Relaxed structures: amorphous Al0.5Si0.5O0.39N0.91 on 4H-SiC

The learned potential PET-MAD made the insulator by melting and quenching. DFT then relaxed each cell, the stacks only partly.

A periodic stack with two interfaces, and hydrogen caps where the channel is cut (Al27C120H24N55O24Si147), relaxed in r2SCAN:
397
Lattice="9.2284 5.328 0 -9.2284 5.328 0 0 0 45.2276" pbc="T T T"
Si 6.246 5.236 -0.002
Si -9.175 5.344 0.033
Si -4.625 7.931 0.042
Si -1.482 7.983 0.001
Si 1.542 2.679 0.092
C -4.587 4.383 0.496
C -1.512 4.426 0.616
C 4.64 4.412 0.575
C 1.556 4.452 0.641
C 6.189 7.044 0.614
C -3.044 7.109 0.648
C 0.024 7.072 0.641
C 3.11 7.074 0.551
C 1.568 9.724 0.605
C 0.007 1.77 0.678
C -6.162 7.052 0.675
C -1.461 9.738 0.657
Si -0.005 1.775 2.535
Si -4.612 4.426 2.473
Si -1.529 4.439 2.502
Si 1.538 4.446 2.518
Si 4.618 4.438 2.489
Si -6.156 7.089 2.534
Si -3.066 7.106 2.512
Si 0 7.095 2.519
Si 3.085 7.098 2.483
Si 6.157 7.092 2.505
Si -1.524 9.762 2.527
Si 1.543 9.759 2.51
C -1.538 0.888 3.142
C 1.538 0.888 3.142
C -6.152 3.552 3.142
C -3.076 3.552 3.142
C 0 3.552 3.142
C 3.076 3.552 3.142
C 6.152 3.552 3.142
C -4.614 6.216 3.142
C -1.538 6.216 3.142
C 1.538 6.216 3.142
C 4.614 6.216 3.142
C 0 8.88 3.142
Si -1.538 0.888 5.036
Si 1.538 0.888 5.036
Si -6.152 3.552 5.036
Si -3.076 3.552 5.036
Si 0 3.552 5.036
Si 3.076 3.552 5.036
Si 6.152 3.552 5.036
Si -4.614 6.216 5.036
Si -1.538 6.216 5.036
Si 1.538 6.216 5.036
Si 4.614 6.216 5.036
Si 0 8.88 5.036
C -3.076 1.776 5.666
C 0 1.776 5.666
C 3.076 1.776 5.666
C -7.69 4.44 5.666
C -4.614 4.44 5.666
C -1.538 4.44 5.666
C 1.538 4.44 5.666
C 4.614 4.44 5.666
C 7.69 4.44 5.666
C -3.076 7.104 5.666
C 0 7.104 5.666
C 3.076 7.104 5.666
Si -3.076 1.776 7.554
Si 0 1.776 7.554
Si 3.076 1.776 7.554
Si -7.69 4.44 7.554
Si -4.614 4.44 7.554
Si -1.538 4.44 7.554
Si 1.538 4.44 7.554
Si 4.614 4.44 7.554
Si 7.69 4.44 7.554
Si -3.076 7.104 7.554
Si 0 7.104 7.554
Si 3.076 7.104 7.554
C 0 0 8.178
C -4.614 2.664 8.178
C -1.538 2.664 8.178
C 1.538 2.664 8.178
C 4.614 2.664 8.178
C -6.152 5.328 8.178
C -3.076 5.328 8.178
C 0 5.328 8.178
C 3.076 5.328 8.178
C 6.152 5.328 8.178
C -1.538 7.992 8.178
C 1.538 7.992 8.178
Si 0 0 10.071
Si -4.614 2.664 10.071
Si -1.538 2.664 10.071
Si 1.538 2.664 10.071
Si 4.614 2.664 10.071
Si -6.152 5.328 10.071
Si -3.076 5.328 10.071
Si 0 5.328 10.071
Si 3.076 5.328 10.071
Si 6.152 5.328 10.071
Si -1.538 7.992 10.071
Si 1.538 7.992 10.071
C -3.076 1.776 10.702
C 0 1.776 10.702
C 3.076 1.776 10.702
C -7.69 4.44 10.702
C -4.614 4.44 10.702
C -1.538 4.44 10.702
C 1.538 4.44 10.702
C 4.614 4.44 10.702
C 7.69 4.44 10.702
C -3.076 7.104 10.702
C 0 7.104 10.702
C 3.076 7.104 10.702
H -3.076 1.776 11.772
H 0 1.776 11.772
H 3.076 1.776 11.772
H -7.69 4.44 11.772
H -4.614 4.44 11.772
H -1.538 4.44 11.772
H 1.538 4.44 11.772
H 4.614 4.44 11.772
H 7.69 4.44 11.772
H -3.076 7.104 11.772
H 0 7.104 11.772
H 3.076 7.104 11.772
H -3.076 1.776 15.632
H 0 1.776 15.632
H 3.076 1.776 15.632
H -7.69 4.44 15.632
H -4.614 4.44 15.632
H -1.538 4.44 15.632
H 1.538 4.44 15.632
H 4.614 4.44 15.632
H 7.69 4.44 15.632
H -3.076 7.104 15.632
H 0 7.104 15.632
H 3.076 7.104 15.632
C -3.076 1.776 16.702
C 0 1.776 16.702
C 3.076 1.776 16.702
C -7.69 4.44 16.702
C -4.614 4.44 16.702
C -1.538 4.44 16.702
C 1.538 4.44 16.702
C 4.614 4.44 16.702
C 7.69 4.44 16.702
C -3.076 7.104 16.702
C 0 7.104 16.702
C 3.076 7.104 16.702
Si 0 0 17.333
Si -4.614 2.664 17.333
Si -1.538 2.664 17.333
Si 1.538 2.664 17.333
Si 4.614 2.664 17.333
Si -6.152 5.328 17.333
Si -3.076 5.328 17.333
Si 0 5.328 17.333
Si 3.076 5.328 17.333
Si 6.152 5.328 17.333
Si -1.538 7.992 17.333
Si 1.538 7.992 17.333
C 0 0 19.227
C -4.614 2.664 19.227
C -1.538 2.664 19.227
C 1.538 2.664 19.227
C 4.614 2.664 19.227
C -6.152 5.328 19.227
C -3.076 5.328 19.227
C 0 5.328 19.227
C 3.076 5.328 19.227
C 6.152 5.328 19.227
C -1.538 7.992 19.227
C 1.538 7.992 19.227
Si -3.076 1.776 19.85
Si 0 1.776 19.85
Si 3.076 1.776 19.85
Si -7.69 4.44 19.85
Si -4.614 4.44 19.85
Si -1.538 4.44 19.85
Si 1.538 4.44 19.85
Si 4.614 4.44 19.85
Si 7.69 4.44 19.85
Si -3.076 7.104 19.85
Si 0 7.104 19.85
Si 3.076 7.104 19.85
C -3.076 1.776 21.738
C 0 1.776 21.738
C 3.076 1.776 21.738
C -7.69 4.44 21.738
C -4.614 4.44 21.738
C -1.538 4.44 21.738
C 1.538 4.44 21.738
C 4.614 4.44 21.738
C 7.69 4.44 21.738
C -3.076 7.104 21.738
C 0 7.104 21.738
C 3.076 7.104 21.738
Si -1.538 0.888 22.369
Si 1.538 0.888 22.369
Si -6.152 3.552 22.369
Si -3.076 3.552 22.369
Si 0 3.552 22.369
Si 3.076 3.552 22.369
Si 6.152 3.552 22.369
Si -4.614 6.216 22.369
Si -1.538 6.216 22.369
Si 1.538 6.216 22.369
Si 4.614 6.216 22.369
Si 0 8.88 22.369
C -1.538 0.888 24.262
C 1.538 0.888 24.262
C -6.152 3.552 24.262
C -3.076 3.552 24.262
C 0 3.552 24.262
C 3.076 3.552 24.262
C 6.152 3.552 24.262
C -4.614 6.216 24.262
C -1.538 6.216 24.262
C 1.538 6.216 24.262
C 4.614 6.216 24.262
C 0 8.88 24.262
Si -3.083 1.783 24.874
Si -0.005 1.784 24.875
Si 3.078 1.788 24.93
Si -7.693 4.448 24.881
Si -4.616 4.449 24.908
Si -1.55 4.439 24.924
Si 1.538 4.442 24.897
Si 4.597 4.439 24.931
Si 7.691 4.446 24.851
Si -3.097 7.101 24.91
Si 0.005 7.104 24.861
Si 3.081 7.096 24.881
C -3.102 1.803 26.734
C -0.042 1.809 26.725
C -7.73 4.469 26.736
C 3.066 7.091 26.728
C 3.064 1.824 26.839
C -4.643 4.492 26.775
C 1.522 4.465 26.764
C 7.657 4.461 26.757
C -0.017 7.12 26.781
C 4.587 4.449 26.867
C -1.588 4.479 26.854
C -3.133 7.127 26.987
Si -1.554 8.017 27.131
Si 1.557 8.028 27.34
Si -0.021 0.04 27.391
Si -4.649 2.689 27.364
Si -1.585 2.685 27.395
Si 1.488 2.692 27.364
Si -0.012 5.335 27.44
Si -6.211 5.368 27.428
Si 6.114 5.377 27.357
Si 3.051 5.343 27.486
Si -3.145 5.324 27.571
Si 4.533 2.73 27.679
O 1.337 2.641 29.006
N -4.705 2.843 29.046
O 6.294 5.512 28.974
N 1.744 7.909 29.021
N -0.178 0.216 29.07
N -6.421 5.265 29.117
N 0.146 5.344 29.135
N -1.676 2.655 29.189
O -3.242 5.269 29.283
N 2.947 5.307 29.259
N 4.468 2.833 29.454
Si -6.158 3.606 29.628
Si 7.62 6.208 29.644
Si 1.501 6.309 29.736
Al 1.327 0.936 29.973
Al -3.298 3.519 29.989
Al -0.1 3.59 29.962
Si 3.725 4.173 30.322
Al -3.943 6.887 30.706
N 0.341 2.209 31.221
O 7.405 5.831 31.221
N -5.738 3.697 31.271
N 1.244 6.741 31.308
O 4.778 4.725 31.467
O -2.939 2.933 31.626
N -7.878 5.234 31.586
N -2.333 7.106 31.554
O 2.503 3.966 31.721
O -0.155 4.572 31.666
Si -6.265 5.202 31.828
Al -0.512 6.459 31.759
Al -0.2 0.635 32.146
Al 5.728 6.28 32.084
N -5.243 6.517 32.072
Al 2.545 7.646 32.141
Si 0.914 3.403 32.257
N 4.046 6.704 32.821
Al 3.457 5.001 33.038
Si -2.301 7.703 33.181
Si -2.639 3.155 33.286
O 6.695 4.006 33.532
N -0.675 7.276 33.525
N -2.462 1.454 33.618
N 2.073 8.301 33.783
N 0.976 2.946 33.908
N -1.699 4.479 33.883
N 9.019 5.257 33.922
Al -5.263 7.17 33.911
N -4.074 3.894 33.956
Al 3.922 8.008 34.2
Al 0.351 8.766 34.226
N 1.572 5.569 34.252
Si 7.325 5.35 34.373
Al -0.341 5.607 34.416
N -3.39 6.863 34.355
N 3.651 3.769 34.549
Si -3.136 5.105 34.61
Al 0.915 1.218 34.757
Si 1.926 4.017 34.893
N -6.478 6.218 34.904
Si 1.873 7.137 35.111
N 3.399 7.24 35.738
N 7.2 5.16 36.036
N 0.635 7.961 35.952
N -0.447 5.508 36.207
O -3.186 5.233 36.293
Al -3.163 7.136 36.286
Si 3.825 3.98 36.535
N 0.809 1.233 36.641
N 2.022 4.022 36.627
Si -6.643 6.369 36.569
N -4.871 7.663 36.905
Si -0.236 6.979 37.113
N -3.486 2.382 37.227
N 4.652 5.381 37.203
Si 6.322 6.085 37.168
Si 4.134 7.09 37.189
N -1.788 7.753 37.265
Si 0.439 4.629 37.356
Al -2.572 3.983 37.527
Al -1.19 9.49 37.475
N -0.735 3.404 37.822
Si -0.216 1.787 37.947
N -6.205 5.491 37.932
N 0.636 6.009 38.397
N 7.643 6.026 38.365
O 3.255 7.787 38.39
Al -4.892 6.581 38.5
N 0.143 9.175 38.687
Al -7.736 5.085 38.81
O -3.517 5.127 38.91
O 0.888 1.538 39.224
O 5.77 4.536 39.516
N 3.815 2.518 39.752
Si 3.044 8.203 39.914
Al 7.069 5.599 40.117
Al 1.117 5.86 40.177
Al 2.009 2.593 40.278
Si 5.111 3.367 40.326
Si 0.136 8.849 40.374
N 1.91 9.403 40.448
Si -3.595 4.643 40.502
O 2.917 6.762 40.743
N -4.867 3.514 40.834
N 1.466 4.206 40.923
O -2.135 4.411 41.075
N 0.181 7.248 41.118
N -1.007 9.866 41.181
O -4.479 5.838 41.308
N 6.136 6.672 41.28
O 2.008 1.169 41.5
Al -6.079 4.99 41.576
Al 4.432 7.148 41.673
N -3.222 8.306 41.655
Si -2 9.259 42.453
Al -3.71 6.833 42.634
Al 1.609 4.348 42.732
Al -1.624 4.431 42.761
Si 0.081 7.131 42.814
Si 6.574 6.823 42.88
Si 1.528 1.156 43.049
N 0.023 5.399 43.376
N -1.633 2.697 43.494
O 2.946 5.217 43.524
N 6.607 5.227 43.524
O -6.376 5.391 43.477
N -2.913 5.465 43.509
O 4.889 7.471 43.453
N -1.248 8.068 43.492
O 0.311 0.237 43.621
N 1.511 2.706 43.614
O 1.421 7.802 43.567
O -4.741 7.714 43.694
Si 3.096 5.283 45.145
Si 4.677 7.878 45.143
Si -1.511 2.65 45.222
Si -6.138 5.291 45.221
Si 0.017 5.318 45.205
Si -3.029 5.351 45.172
Si 1.548 7.941 45.212

A periodic stack with two interfaces, and hydrogen caps where the channel is cut (Al27C120H24N55O24Si147), relaxed in r2SCAN:
397
Lattice="9.2284 5.328 0 -9.2284 5.328 0 0 0 44.6382" pbc="T T T"
Si 6.206 5.405 0.007
Si -1.562 8.024 0.027
Si 0.008 0.017 0.074
Si 0.049 5.327 0.05
Si 3.119 5.355 0.059
Si 1.54 7.967 0.089
C -3.067 1.868 0.504
C 0.04 1.795 0.648
C 3.13 1.81 0.604
C -7.652 4.45 0.573
C -4.585 4.521 0.557
C -1.489 4.461 0.65
C 4.667 4.487 0.594
C -3.068 7.132 0.633
C -0.024 7.118 0.644
C 1.582 4.449 0.656
C 7.698 4.464 0.659
C 3.092 7.12 0.691
Si -3.077 1.796 2.473
Si 0.007 1.783 2.517
Si -7.676 4.444 2.498
Si -1.528 4.441 2.523
Si 1.544 4.437 2.527
Si 4.624 4.445 2.501
Si 7.687 4.439 2.531
Si -4.611 4.461 2.479
Si -6.138 7.107 2.491
Si -3.081 7.106 2.508
Si -0.012 7.102 2.53
Si 3.082 7.105 2.542
C -1.538 0.888 3.142
C 1.538 0.888 3.142
C -6.152 3.552 3.142
C -3.076 3.552 3.142
C 0 3.552 3.142
C 3.076 3.552 3.142
C 6.152 3.552 3.142
C -4.614 6.216 3.142
C -1.538 6.216 3.142
C 1.538 6.216 3.142
C 4.614 6.216 3.142
C 0 8.88 3.142
Si -1.538 0.888 5.036
Si 1.538 0.888 5.036
Si -6.152 3.552 5.036
Si -3.076 3.552 5.036
Si 0 3.552 5.036
Si 3.076 3.552 5.036
Si 6.152 3.552 5.036
Si -4.614 6.216 5.036
Si -1.538 6.216 5.036
Si 1.538 6.216 5.036
Si 4.614 6.216 5.036
Si 0 8.88 5.036
C -3.076 1.776 5.666
C 0 1.776 5.666
C 3.076 1.776 5.666
C -7.69 4.44 5.666
C -4.614 4.44 5.666
C -1.538 4.44 5.666
C 1.538 4.44 5.666
C 4.614 4.44 5.666
C 7.69 4.44 5.666
C -3.076 7.104 5.666
C 0 7.104 5.666
C 3.076 7.104 5.666
Si -3.076 1.776 7.554
Si 0 1.776 7.554
Si 3.076 1.776 7.554
Si -7.69 4.44 7.554
Si -4.614 4.44 7.554
Si -1.538 4.44 7.554
Si 1.538 4.44 7.554
Si 4.614 4.44 7.554
Si 7.69 4.44 7.554
Si -3.076 7.104 7.554
Si 0 7.104 7.554
Si 3.076 7.104 7.554
C 0 0 8.178
C -4.614 2.664 8.178
C -1.538 2.664 8.178
C 1.538 2.664 8.178
C 4.614 2.664 8.178
C -6.152 5.328 8.178
C -3.076 5.328 8.178
C 0 5.328 8.178
C 3.076 5.328 8.178
C 6.152 5.328 8.178
C -1.538 7.992 8.178
C 1.538 7.992 8.178
Si 0 0 10.071
Si -4.614 2.664 10.071
Si -1.538 2.664 10.071
Si 1.538 2.664 10.071
Si 4.614 2.664 10.071
Si -6.152 5.328 10.071
Si -3.076 5.328 10.071
Si 0 5.328 10.071
Si 3.076 5.328 10.071
Si 6.152 5.328 10.071
Si -1.538 7.992 10.071
Si 1.538 7.992 10.071
C -3.076 1.776 10.702
C 0 1.776 10.702
C 3.076 1.776 10.702
C -7.69 4.44 10.702
C -4.614 4.44 10.702
C -1.538 4.44 10.702
C 1.538 4.44 10.702
C 4.614 4.44 10.702
C 7.69 4.44 10.702
C -3.076 7.104 10.702
C 0 7.104 10.702
C 3.076 7.104 10.702
H -3.076 1.776 11.772
H 0 1.776 11.772
H 3.076 1.776 11.772
H -7.69 4.44 11.772
H -4.614 4.44 11.772
H -1.538 4.44 11.772
H 1.538 4.44 11.772
H 4.614 4.44 11.772
H 7.69 4.44 11.772
H -3.076 7.104 11.772
H 0 7.104 11.772
H 3.076 7.104 11.772
H -3.076 1.776 15.632
H 0 1.776 15.632
H 3.076 1.776 15.632
H -7.69 4.44 15.632
H -4.614 4.44 15.632
H -1.538 4.44 15.632
H 1.538 4.44 15.632
H 4.614 4.44 15.632
H 7.69 4.44 15.632
H -3.076 7.104 15.632
H 0 7.104 15.632
H 3.076 7.104 15.632
C -3.076 1.776 16.702
C 0 1.776 16.702
C 3.076 1.776 16.702
C -7.69 4.44 16.702
C -4.614 4.44 16.702
C -1.538 4.44 16.702
C 1.538 4.44 16.702
C 4.614 4.44 16.702
C 7.69 4.44 16.702
C -3.076 7.104 16.702
C 0 7.104 16.702
C 3.076 7.104 16.702
Si 0 0 17.333
Si -4.614 2.664 17.333
Si -1.538 2.664 17.333
Si 1.538 2.664 17.333
Si 4.614 2.664 17.333
Si -6.152 5.328 17.333
Si -3.076 5.328 17.333
Si 0 5.328 17.333
Si 3.076 5.328 17.333
Si 6.152 5.328 17.333
Si -1.538 7.992 17.333
Si 1.538 7.992 17.333
C 0 0 19.227
C -4.614 2.664 19.227
C -1.538 2.664 19.227
C 1.538 2.664 19.227
C 4.614 2.664 19.227
C -6.152 5.328 19.227
C -3.076 5.328 19.227
C 0 5.328 19.227
C 3.076 5.328 19.227
C 6.152 5.328 19.227
C -1.538 7.992 19.227
C 1.538 7.992 19.227
Si -3.076 1.776 19.85
Si 0 1.776 19.85
Si 3.076 1.776 19.85
Si -7.69 4.44 19.85
Si -4.614 4.44 19.85
Si -1.538 4.44 19.85
Si 1.538 4.44 19.85
Si 4.614 4.44 19.85
Si 7.69 4.44 19.85
Si -3.076 7.104 19.85
Si 0 7.104 19.85
Si 3.076 7.104 19.85
C -3.076 1.776 21.738
C 0 1.776 21.738
C 3.076 1.776 21.738
C -7.69 4.44 21.738
C -4.614 4.44 21.738
C -1.538 4.44 21.738
C 1.538 4.44 21.738
C 4.614 4.44 21.738
C 7.69 4.44 21.738
C -3.076 7.104 21.738
C 0 7.104 21.738
C 3.076 7.104 21.738
Si -1.538 0.888 22.369
Si 1.538 0.888 22.369
Si -6.152 3.552 22.369
Si -3.076 3.552 22.369
Si 0 3.552 22.369
Si 3.076 3.552 22.369
Si 6.152 3.552 22.369
Si -4.614 6.216 22.369
Si -1.538 6.216 22.369
Si 1.538 6.216 22.369
Si 4.614 6.216 22.369
Si 0 8.88 22.369
C -1.538 0.888 24.262
C 1.538 0.888 24.262
C -6.152 3.552 24.262
C -3.076 3.552 24.262
C 0 3.552 24.262
C 3.076 3.552 24.262
C 6.152 3.552 24.262
C -4.614 6.216 24.262
C -1.538 6.216 24.262
C 1.538 6.216 24.262
C 4.614 6.216 24.262
C 0 8.88 24.262
Si -1.544 4.43 24.849
Si -0.004 1.77 24.866
Si -4.633 4.432 24.906
Si 1.535 4.435 24.855
Si 4.614 4.439 24.912
Si 7.677 4.436 24.915
Si -6.144 7.103 24.899
Si -3.084 7.107 24.9
Si 0.004 7.106 24.919
Si 3.071 7.1 24.885
Si 6.142 7.084 24.894
Si 1.532 9.769 24.908
C -1.579 4.391 26.698
C 1.505 4.403 26.713
C -0.025 1.747 26.751
C -4.677 4.405 26.807
C 4.572 4.431 26.834
C 7.638 4.412 26.808
C 6.111 7.035 26.796
C -6.151 7.1 26.817
C -3.108 7.09 26.785
C 0.006 7.09 26.843
C 3.05 7.08 26.753
C 1.497 9.777 26.803
Si -1.589 2.6 27.298
Si 1.502 2.638 27.309
Si -3.115 5.283 27.325
Si -0.043 5.273 27.335
Si 2.994 5.31 27.396
Si 9.156 5.301 27.432
Si 4.573 7.942 27.431
Si 1.568 8.017 27.421
Si 4.619 2.682 27.461
Si -6.201 5.322 27.491
Si 6.093 5.254 27.54
Si -1.561 7.967 27.482
N -0.098 4.887 29.021
N -2.934 5.219 29.009
O 1.918 8.188 29.047
N -1.643 2.526 29.113
N 1.469 2.627 29.14
N 2.697 5.307 29.102
N 8.991 5.444 29.137
N 4.586 7.719 29.141
N -6.295 5.547 29.218
N -1.693 8.014 29.157
N 4.581 2.677 29.318
N 5.918 5.3 29.386
Si -1.623 4.316 29.601
Si 1.392 4.396 29.709
Si -0.132 1.662 29.79
Si 3.02 1.828 29.766
Al -2.988 6.862 29.837
Al 2.995 6.963 29.867
Si 5.947 6.984 29.87
Al -0.848 9.283 30.246
Al -6.943 4.311 30.514
Si 5.345 4.092 30.61
N -1.78 4.258 31.213
N 0.668 9.265 31.308
O -0.13 1.733 31.354
N 2.933 1.943 31.446
N 1.298 4.3 31.363
O -2.411 9.086 31.416
N -3.452 2.01 31.467
O 2.339 7.228 31.469
Al -3.532 3.964 31.555
N -3.506 6.594 31.615
N -0.534 6.805 31.704
N -5.416 4.559 31.823
Si 0.839 7.721 31.949
N 4.228 4.238 31.993
Al -0.339 5.023 31.958
Si -5.066 6.292 32.129
Si 2.515 3.509 32.263
Al -2.096 7.389 32.449
Al -0.24 2.404 32.972
Si -3.174 1.968 33.149
N -3.487 3.733 33.439
O -1.673 1.662 33.646
N 1.627 2.605 33.618
N -0.49 4.208 33.606
Si -5.136 4.275 33.622
Si 4.231 4.937 33.632
O 2.564 4.869 33.693
O 0.766 7.649 33.721
N -5.225 6.124 33.927
O -7.86 5.258 34.046
N 4.892 6.415 34
N -1.968 6.803 34.279
Al -2.104 4.66 34.353
Si -6.949 6.54 34.397
Al 1.063 4.27 34.55
N 3.254 8.713 34.728
Al 1.477 9.003 34.732
O 4.647 3.949 34.888
Si -0.347 7.004 34.914
Al -3.73 6.511 35.38
Al 4.18 7.306 35.462
N 0.502 5.664 35.786
N -3.064 4.931 35.86
O 2.163 1.518 35.986
N 0.167 8.315 36.014
O 6.899 4.02 36.091
N -0.429 0.504 36.42
O -3.395 2.377 36.377
Si 5.333 3.666 36.399
N -0.212 3.061 36.522
Al -1.719 1.828 36.806
N 3.01 6.677 36.788
N -4.331 7.429 36.774
Si -0.868 9.556 36.787
Si 0.789 1.622 36.86
Si -3.617 3.964 37.072
Si 0.277 4.546 37.211
Al 1.031 7.041 37.185
O -5.22 3.812 37.509
N 4.923 4.388 37.933
Al 3.33 5.247 37.944
Si 3.348 7.769 38.143
N 1.793 4.248 38.155
N -0.444 5.691 38.28
O -2.02 1.209 38.482
N 1.041 1.536 38.521
N -2.813 4.131 38.528
N -0.837 9.415 38.468
Al -4.452 7.763 38.653
N 1.731 7.874 38.658
Al -0.405 0.509 39.056
Si -2.081 5.594 39.099
Al 5.823 5.555 39.136
N 4.435 6.888 39.137
N -2.758 7.189 39.204
Si 1.799 2.842 39.356
Si -1.689 8.501 39.651
Al -3.694 2.963 39.77
Al 0.302 5.188 39.934
N 3.356 2.459 39.988
Si 1.185 8 40.25
N 6.53 4.383 40.458
N 0.755 3.554 40.562
N -1.468 5.189 40.691
N -0.459 7.79 40.651
O -0.145 0.622 40.817
O 1.615 6.329 40.819
O -2.571 2.203 40.921
N -4.23 4.235 40.954
N 2.077 9.165 41.085
Al -2.534 3.998 41.74
Si -5.605 4.106 41.845
Al -1.563 1.088 41.887
Al 3.301 2.163 41.9
Al -8.059 5.23 41.862
Al -1.278 6.53 41.952
Al 6.105 3.795 42.132
Si 0.372 3.475 42.205
Si 1.672 6.171 42.453
N -6.238 5.558 42.722
N -1.175 2.839 42.842
N 4.717 2.845 42.835
N 1.681 2.67 42.907
N 0.231 5.282 42.882
O -2.64 5.404 43.007
O 6.418 5.399 42.977
O 3.002 5.476 43.036
O -1.726 8.015 42.989
O 4.08 8.294 43.034
O 9.126 5.349 43.089
O 1.444 7.627 43.12
Si 4.657 2.711 44.534
Si -6.133 5.418 44.505
Si -1.438 2.727 44.589
Si 1.61 2.664 44.623
Si -4.699 2.759 44.594
Si -2.989 5.38 44.623
